Relaxed structures from a DFT study of one Ta atom on free-standing pristine monolayer InSe

They can include metastable forms and reference structures, such as a clean host or a free molecule. Learned potentials proposed many of the starting structures, and made any amorphous part.

A slab (In32Se32Ta, net moment 3 μB), relaxed in r2SCAN+rVV10:
65
Lattice="16.0297 0 0 -8.0149 13.8821 0 0 0 19" pbc="T T F"
Se 2.286 1.316 6.294
Se 7.936 11.314 6.475
Se 0.022 4.821 6.67
Se 10.057 1.127 6.797
Se 6.069 1.182 6.824
Se 8.064 4.603 6.808
Se 12.079 4.588 6.82
Se 10.02 8.038 6.802
Se 1.957 8.125 6.79
Se -0.098 11.585 6.817
Se 4.021 4.63 6.912
Se 6.013 8.06 6.859
Se -2.075 8.159 6.855
Se 3.912 11.492 6.862
Se 14.102 0.99 7.106
Se -4.337 11.761 7.139
In 0.451 2.518 7.781
In -6.604 13.145 7.867
In 6.085 12.351 7.999
In 4.001 2.237 8.073
In 8.069 2.304 8.102
In 12.009 2.297 8.114
In 10.061 5.749 8.099
In -1.986 5.813 8.096
In 6.073 5.751 8.113
In 2.007 5.85 8.098
In 3.973 9.165 8.108
In 8.053 9.239 8.082
In -4.112 9.315 8.117
In -0.04 9.283 8.101
In 1.919 12.717 8.105
In -2.098 12.768 8.115
Ta 15.382 0.67 9.497
In 4.004 2.237 10.924
In 8.072 2.303 10.89
In 12.011 2.297 10.878
In 10.063 5.748 10.892
In -1.984 5.811 10.895
In 2.008 5.85 10.893
In 6.076 5.751 10.878
In 3.973 9.164 10.883
In 8.054 9.238 10.911
In -4.11 9.314 10.875
In -0.038 9.281 10.891
In 1.921 12.717 10.888
In -2.095 12.767 10.879
In 6.085 12.351 10.996
In -6.603 13.148 11.128
In 0.458 2.511 11.216
Se 14.104 0.99 11.887
Se -4.335 11.76 11.853
Se 4.024 4.632 12.081
Se 6.014 8.06 12.133
Se -2.072 8.157 12.137
Se 3.912 11.489 12.131
Se 10.06 1.127 12.195
Se 6.074 1.18 12.17
Se 8.066 4.602 12.183
Se 12.08 4.588 12.171
Se 10.022 8.037 12.19
Se 1.958 8.123 12.203
Se -0.096 11.583 12.177
Se 0.024 4.818 12.32
Se 7.937 11.313 12.517
Se 2.293 1.315 12.706

A slab (In32Se32Ta, net moment 3 μB), relaxed in r2SCAN+rVV10:
65
Lattice="16.0297 0 0 -8.0149 13.8821 0 0 0 19" pbc="T T F"
Se 2.254 1.313 6.338
Se 7.965 11.306 6.425
Se 0.016 4.781 6.728
Se 10.059 1.135 6.809
Se 6.062 1.184 6.819
Se 8.056 4.606 6.804
Se 12.068 4.597 6.82
Se 10.017 8.043 6.81
Se 1.961 8.124 6.793
Se -2.068 8.161 6.84
Se 3.917 11.498 6.832
Se -0.089 11.588 6.821
Se 4.024 4.631 6.898
Se 6.016 8.069 6.87
Se 14.106 1.054 7.023
Se -4.335 11.76 7.153
In 0.396 2.463 7.826
In 6.1 12.372 7.932
In -6.619 13.114 7.876
In 4 2.247 8.075
In 8.062 2.308 8.101
In 12.03 2.3 8.106
In -2.004 5.825 8.098
In 2.018 5.846 8.101
In 6.068 5.753 8.113
In 10.051 5.75 8.1
In 3.974 9.183 8.107
In -4.102 9.309 8.116
In -0.039 9.281 8.1
In 8.056 9.265 8.08
In 1.936 12.718 8.103
In -2.091 12.773 8.115
Ta 15.287 0.569 9.497
In 4.003 2.247 10.921
In 8.063 2.308 10.888
In 12.028 2.301 10.875
In -2.003 5.823 10.891
In 2.019 5.845 10.89
In 6.07 5.753 10.878
In 10.051 5.751 10.889
In 3.974 9.183 10.884
In -4.101 9.308 10.875
In -0.039 9.281 10.89
In 8.057 9.264 10.916
In 1.937 12.719 10.886
In -2.091 12.773 10.877
In 6.107 12.37 11.063
In -6.623 13.116 11.121
In 0.406 2.456 11.169
Se -4.335 11.76 11.838
Se 14.105 1.058 11.96
Se 4.025 4.633 12.095
Se 6.016 8.069 12.122
Se -2.067 8.159 12.149
Se 10.061 1.136 12.178
Se 6.066 1.183 12.173
Se 8.058 4.605 12.185
Se 12.068 4.595 12.167
Se 10.02 8.041 12.182
Se 1.961 8.123 12.197
Se 3.919 11.499 12.158
Se -0.088 11.588 12.169
Se 0.017 4.777 12.259
Se 7.968 11.302 12.575
Se 2.262 1.31 12.662

A slab (In32Se32Ta, net moment 3 μB), relaxed in r2SCAN+rVV10:
65
Lattice="16.0297 0 0 -8.0149 13.8821 0 0 0 19" pbc="T T F"
Se 2.291 1.503 6.14
Se 3.663 11.395 6.441
Se 12.009 4.738 6.529
Se 10.074 1.141 6.562
Se 6.105 1.22 6.618
Se 8.061 4.69 6.649
Se 1.937 8.109 6.619
Se -0.187 11.57 6.596
Se 0.015 4.716 6.681
Se 4.1 4.768 6.659
Se -2.117 8.189 6.658
Se 14.221 1.154 6.833
Se 9.88 8.24 6.816
Se -4.22 11.723 6.823
Se 6.084 8.238 6.866
Se 7.7 11.746 7.157
In 0.366 2.339 7.721
In 4.085 2.406 7.836
In 12.073 2.412 7.763
In 1.814 12.713 7.846
In -6.1 13.269 7.819
In 8.116 2.357 7.886
In -2.053 5.849 7.891
In 2.048 5.841 7.927
In 10.045 5.851 7.94
In -0.069 9.272 7.911
In -2.085 12.82 7.935
In 6.093 5.855 7.981
In 3.906 9.212 7.969
In -4.098 9.341 8.021
In 5.189 12.591 8.078
In 7.996 9.403 8.326
Ta 7.444 13.686 9.124
In 11.987 2.354 10.513
In 0.382 2.265 10.668
In 4.038 2.261 10.673
In 8.089 2.299 10.672
In 10.089 5.737 10.734
In -2.029 5.792 10.668
In 2.062 5.798 10.698
In 6.074 5.753 10.749
In -0.016 9.25 10.7
In -2.068 12.747 10.701
In 2.039 12.69 10.651
In 3.965 9.193 10.776
In -4.046 9.274 10.793
In -6.551 12.83 11.042
In 8.105 9.227 11.137
In 6.308 12.077 11.117
Se 14.152 0.993 11.233
Se 0.013 4.575 11.835
Se -4.197 11.681 11.838
Se 10.119 1.125 11.906
Se 4.04 4.591 11.945
Se -0.022 11.583 11.932
Se 6.079 1.18 11.951
Se 12.093 4.536 11.981
Se 8.083 4.58 12.003
Se -1.998 8.09 11.992
Se 1.944 8.065 12.028
Se 5.941 8.016 12.088
Se 3.926 11.482 12.089
Se 10.15 7.948 12.162
Se 2.188 1.283 12.273
Se 8.11 11.215 12.86

A slab (In32Se32Ta, net moment 3 μB), relaxed in r2SCAN+rVV10:
65
Lattice="16.0297 0 0 -8.0149 13.8821 0 0 0 19" pbc="T T F"
Se 13.795 1.037 6.016
Se 3.552 11.206 6.945
Se -0.31 11.454 6.984
Se 1.781 7.846 7.054
Se 6.025 7.989 7.083
Se 10.128 1.151 7.174
Se 8.03 4.566 7.164
Se -4.118 11.537 7.224
Se 5.902 1.135 7.307
Se 3.92 4.548 7.338
Se 12.106 4.467 7.337
Se -2.119 8.004 7.259
Se 9.955 8.055 7.27
Se 7.986 11.67 7.345
Se -0.039 4.527 7.357
Se 1.659 1.04 7.501
Ta 15.031 0.211 7.822
In 3.834 8.922 8.229
In 1.657 12.65 8.174
In 12.49 1.993 8.394
In 8.071 2.256 8.436
In -0.068 9.204 8.385
In 6.034 5.71 8.457
In 10.045 5.675 8.482
In -4.077 9.238 8.521
In 7.908 9.226 8.495
In -2.115 12.656 8.494
In 3.881 2.255 8.639
In -2.009 5.74 8.613
In 1.905 5.718 8.614
In 5.021 12.414 8.665
In -5.982 12.61 8.747
In -0.17 2.553 9.087
In 6.972 13.5 10.781
In 1.913 12.787 10.935
In 4.051 9.121 10.977
In 8.1 2.321 11.222
In 12.199 2.295 11.223
In 0.038 9.292 11.187
Se 4.392 11.767 11.23
In 6.076 5.79 11.251
In 10.057 5.787 11.265
In -3.995 9.29 11.306
In 8.014 9.357 11.278
In -1.938 12.698 11.288
In 4.029 2.299 11.423
In -1.927 5.814 11.413
In 2.008 5.887 11.408
In -5.847 12.714 11.533
In 0.195 2.669 11.817
Se 10.123 1.077 12.392
Se 6.124 1.145 12.535
Se 8.057 4.614 12.543
Se 12.044 4.618 12.549
Se 5.983 8.146 12.469
Se 10.005 8.118 12.524
Se -1.952 8.191 12.549
Se 2.095 8.293 12.516
Se 0.15 11.587 12.48
Se 8.007 11.658 12.539
Se 4.064 4.682 12.569
Se 14.156 1.263 12.71
Se -3.84 11.533 12.713
Se 2.143 1.154 12.845
Se 0.075 5.005 12.984

A slab (In32Se32Ta, net moment 3 μB), relaxed in r2SCAN+rVV10:
65
Lattice="16.0297 0 0 -8.0149 13.8821 0 0 0 19" pbc="T T F"
Se 4.203 12.265 6.286
Se 14.129 1.517 6.89
Se 8.089 11.578 6.924
Se 6.023 1.177 7.045
Se 9.981 1.252 6.956
Se 12.01 4.707 7.036
Se -0.016 11.518 6.996
Se -4.001 11.594 7
Se 2.033 1.193 7.079
Se 0.042 4.686 7.063
Se 8.007 4.662 7.068
Se -1.998 8.119 7.107
Se 2 8.079 7.071
Se 5.957 8.081 7.093
Se 9.968 8.145 7.074
Se 4.013 4.672 7.179
Ta 6.117 12.998 7.531
In 2.067 12.734 8.051
In 8.015 2.346 8.326
In 11.975 2.37 8.271
In -1.99 5.788 8.345
In 10.004 5.827 8.34
In -4.032 9.3 8.311
In -1.99 12.728 8.29
In -5.971 12.756 8.347
In 4.046 2.321 8.368
In 0.106 2.411 8.407
In 1.982 5.815 8.435
In 6.052 5.804 8.424
In 0.032 9.252 8.377
In 7.932 9.278 8.357
In 3.943 8.867 8.616
In 4.504 11.489 9.253
In 6.724 13.195 10.305
In 12.059 2.304 11.047
In 1.978 12.69 10.968
In 4.05 2.319 11.148
In 8.052 2.295 11.108
In -2.008 5.765 11.135
In 10.011 5.792 11.127
In -4.032 9.271 11.092
In -5.931 12.712 11.142
In -1.993 12.716 11.081
In 0.035 2.386 11.19
In 1.951 5.78 11.234
In 6.079 5.787 11.215
In 0.024 9.198 11.177
In 7.934 9.31 11.154
In 3.924 8.81 11.422
Se 4.091 11.433 11.946
Se 14.043 1.054 12.213
Se 7.933 11.702 12.223
Se 10.08 1.094 12.301
Se 0.023 11.568 12.335
Se 6.056 1.131 12.39
Se 2.041 1.161 12.403
Se 4.022 4.631 12.425
Se 8.074 4.568 12.443
Se 12.012 4.596 12.374
Se -2.055 8.094 12.376
Se 9.987 8.134 12.359
Se -3.953 11.558 12.42
Se -0.05 4.629 12.516
Se 6.148 8.018 12.632
Se 1.793 7.965 12.714

A slab (In32Se32Ta, net moment 3 μB), relaxed in r2SCAN+rVV10:
65
Lattice="16.0297 0 0 -8.0149 13.8821 0 0 0 19" pbc="T T F"
Se 13.994 1.189 6.497
Se 3.741 11.462 6.55
Se -0.029 4.933 6.55
Se 9.973 1.196 6.742
Se 7.975 4.664 6.707
Se 11.977 4.668 6.742
Se 1.969 8.132 6.676
Se -2.074 8.198 6.683
Se -0.11 11.6 6.683
Se 5.893 1.2 6.829
Se 3.979 4.589 6.805
Se 6.042 8.162 6.805
Se 9.934 8.2 6.829
Se -4.014 11.586 6.87
Se 1.821 1.099 7.03
Se 7.984 11.776 7.029
In -0.285 2.824 7.931
In 5.438 12.738 7.932
In 12.07 2.3 7.97
In 7.963 2.366 8.011
In 5.998 5.805 8.031
In 9.96 5.824 8.011
In -2.077 5.915 7.972
In 2.004 5.864 8.003
In 3.951 9.236 8.002
In -0.036 9.29 7.977
In 1.866 12.744 7.972
In -4.033 9.235 8.102
In -1.988 12.779 8.102
In 3.896 2.318 8.189
In 7.968 9.37 8.189
In -5.84 12.638 8.313
Ta 15.703 0.203 8.651
In 12.169 2.245 10.802
In 8.027 2.338 10.791
In -1.96 5.741 10.754
In 2.008 5.762 10.784
In 6.029 5.788 10.817
In 10.017 5.784 10.791
In 0.021 9.258 10.771
In 4.042 9.285 10.783
In 2.076 12.731 10.754
In -3.973 9.217 10.881
In -1.942 12.736 10.881
In 0.025 1.897 10.962
In 3.972 2.273 10.986
In 8.046 9.327 10.987
In 6.398 12.936 10.963
In -6.103 12.793 11.169
Se 0.027 4.468 11.902
Se 4.172 11.647 11.902
Se 10.05 1.165 11.991
Se 12.043 4.618 11.992
Se 2.023 8.102 12.03
Se 6.079 1.168 12.137
Se 8.028 4.635 12.095
Se 4.013 4.668 12.101
Se -1.931 8.045 12.07
Se 5.992 8.095 12.1
Se 10.055 8.056 12.138
Se -3.936 11.542 12.118
Se 0.095 11.554 12.07
Se 2.144 1.157 12.503
Se 13.913 1.238 12.47
Se 8.097 11.469 12.503

A slab (In32Se32Ta, net moment 3 μB), relaxed in r2SCAN+rVV10:
65
Lattice="16.0297 0 0 -8.0149 13.8821 0 0 0 19" pbc="T T F"
Se 1.998 1.424 6.019
Se -0.101 5.208 6.947
Se 2.044 8.43 6.984
Se 11.907 4.678 7.084
Se -2.125 8.424 7.053
Se 3.934 4.544 7.171
Se 7.938 4.653 7.162
Se 4.02 11.686 7.223
Se 14.113 1.138 7.345
Se 5.816 1.172 7.333
Se 9.998 1.241 7.269
Se 6.032 8.211 7.305
Se 9.978 8.22 7.336
Se -0.038 11.723 7.257
Se -4.09 11.659 7.353
Se 8.073 11.934 7.499
Ta 0.665 0.77 7.826
In -2.22 6.109 8.229
In 2.098 6.129 8.173
In 3.485 2.079 8.392
In 5.919 5.773 8.435
In -0.025 9.348 8.384
In 7.891 2.354 8.481
In 12.035 2.428 8.494
In 9.927 5.808 8.457
In 3.989 9.392 8.493
In 2.009 12.802 8.52
In -4.031 9.381 8.612
In 8.013 9.402 8.638
In -2.055 12.76 8.609
In 0.21 3.337 8.671
In 5.883 12.765 8.745
In -5.733 12.76 9.086
In 0.175 1.096 10.785
In 2.087 5.839 10.935
In -2.155 5.822 10.977
In 3.888 2.179 11.222
Se -0.035 4.203 11.236
In 5.962 5.715 11.221
In 0 9.212 11.187
In 7.984 2.286 11.263
In 12.098 2.271 11.278
In 9.978 5.732 11.251
In 3.937 9.218 11.287
In 2.015 12.705 11.305
In -3.934 9.206 11.405
In 7.979 9.252 11.422
In -2.03 12.651 11.409
In 5.905 12.595 11.532
In -5.814 12.386 11.815
Se 3.873 4.585 12.393
Se 14.091 1.124 12.542
Se 5.978 1.15 12.547
Se 10.029 1.167 12.523
Se 7.969 4.604 12.542
Se 12.065 4.635 12.47
Se -1.895 7.93 12.515
Se 1.93 7.967 12.479
Se 5.932 8.014 12.534
Se 0.041 11.485 12.547
Se 10.025 8.029 12.567
Se 2.017 0.999 12.711
Se 3.879 11.447 12.712
Se 7.929 11.457 12.844
Se -3.731 11.322 12.981

A slab (In32Se32Ta, net moment 3 μB), relaxed in r2SCAN+rVV10:
65
Lattice="16.0297 0 0 -8.0149 13.8821 0 0 0 19" pbc="T T F"
Se -3.725 11.304 6.02
Se 7.934 11.441 6.162
Se 2.025 0.983 6.292
Se 3.882 11.429 6.293
Se 10.029 8.012 6.433
Se 5.982 1.133 6.455
Se 10.034 1.147 6.481
Se 14.097 1.104 6.471
Se 7.972 4.587 6.461
Se 12.068 4.617 6.533
Se -1.892 7.913 6.488
Se 1.932 7.949 6.525
Se 5.933 7.996 6.468
Se 0.045 11.468 6.458
Se 3.875 4.566 6.609
In -5.807 12.369 7.187
In 5.907 12.574 7.477
In -3.931 9.19 7.597
In 7.982 9.232 7.579
In -2.027 12.635 7.593
In 7.987 2.269 7.739
In 12.1 2.255 7.727
In 3.939 9.199 7.717
In 2.019 12.688 7.701
In 3.895 2.162 7.782
Se -0.036 4.186 7.756
In 5.963 5.696 7.779
In 9.981 5.715 7.751
In 0.001 9.194 7.818
In -2.152 5.805 8.026
In 2.087 5.818 8.066
In 0.185 1.068 8.219
In -5.732 12.739 9.918
In 0.207 3.316 10.319
In 5.884 12.745 10.263
In -4.028 9.361 10.39
In 8.016 9.385 10.362
In -2.052 12.742 10.393
In 7.896 2.337 10.521
In 12.036 2.413 10.511
In 9.931 5.793 10.545
In 3.99 9.373 10.511
In 2.013 12.783 10.487
In 3.488 2.063 10.61
In 5.922 5.756 10.565
In -0.023 9.328 10.62
In -2.218 6.089 10.775
In 2.096 6.107 10.827
Ta 0.668 0.751 11.177
Se 8.073 11.915 11.507
Se -4.086 11.64 11.649
Se 14.114 1.122 11.657
Se 5.819 1.154 11.667
Se 10 1.223 11.736
Se 6.036 8.193 11.696
Se 9.979 8.204 11.666
Se -0.036 11.704 11.746
Se 3.937 4.528 11.83
Se 7.942 4.636 11.838
Se 4.021 11.666 11.785
Se 11.908 4.662 11.922
Se -2.123 8.405 11.951
Se 2.046 8.407 12.018
Se -0.1 5.18 12.053
Se 1.999 1.42 12.98

A slab (In32Se32Ta, net moment 3 μB), relaxed in r2SCAN+rVV10:
65
Lattice="16.0297 0 0 -8.0149 13.8821 0 0 0 19" pbc="T T F"
Se 3.765 11.336 6.01
Se 8.097 11.429 6.118
Se 14.067 1.058 6.331
Se -3.927 11.461 6.29
Se 10.023 1.121 6.432
Se 6.002 7.989 6.396
Se 10.061 7.982 6.438
Se -0.055 11.469 6.406
Se 5.981 1.137 6.477
Se 8.029 4.58 6.471
Se -1.968 7.937 6.496
Se 1.893 7.878 6.497
Se 1.861 1.152 6.581
Se 3.949 4.59 6.559
Se 12.098 4.559 6.617
In 5.866 12.442 7.14
Se -0.034 4.18 7.18
In 3.94 9.182 7.544
In -5.975 12.603 7.475
In 8.026 9.23 7.555
In 2.017 12.617 7.562
In 12.113 2.145 7.725
In 8.024 2.26 7.735
In -3.972 9.197 7.664
In -2.026 12.67 7.68
In 3.933 2.236 7.752
In 6.018 5.715 7.754
In 10.034 5.703 7.784
In -0.024 9.187 7.751
In 1.976 5.66 7.946
In -1.983 5.721 7.957
In -0.222 1.605 8.362
In 5.761 12.736 9.859
In 4.055 9.366 10.324
In 7.994 9.361 10.348
In -5.859 12.68 10.25
In -4.018 9.354 10.448
In 2.045 12.728 10.361
In 8.119 2.32 10.518
In 3.988 2.364 10.534
In 6.08 5.784 10.546
In 0.007 9.336 10.542
In -2.001 12.764 10.469
In 12.509 2.028 10.558
In 10.098 5.75 10.566
In 2.158 6.029 10.694
In -2.06 6.082 10.713
Ta 15.367 0.699 11.195
In -0.231 3.297 11.399
Se 7.958 11.906 11.504
Se 4.108 11.646 11.586
Se 1.955 1.008 11.707
Se 10.197 1.135 11.656
Se 6.033 8.197 11.662
Se 9.983 8.191 11.685
Se 0.045 11.68 11.729
Se 6.037 1.191 11.752
Se 12.134 4.508 11.777
Se 8.077 4.622 11.836
Se 2.132 8.385 11.819
Se -4.003 11.622 11.763
Se 4.073 4.65 11.895
Se -2.068 8.385 11.918
Se 0.087 5.557 12.341
Se 13.925 1.21 12.99
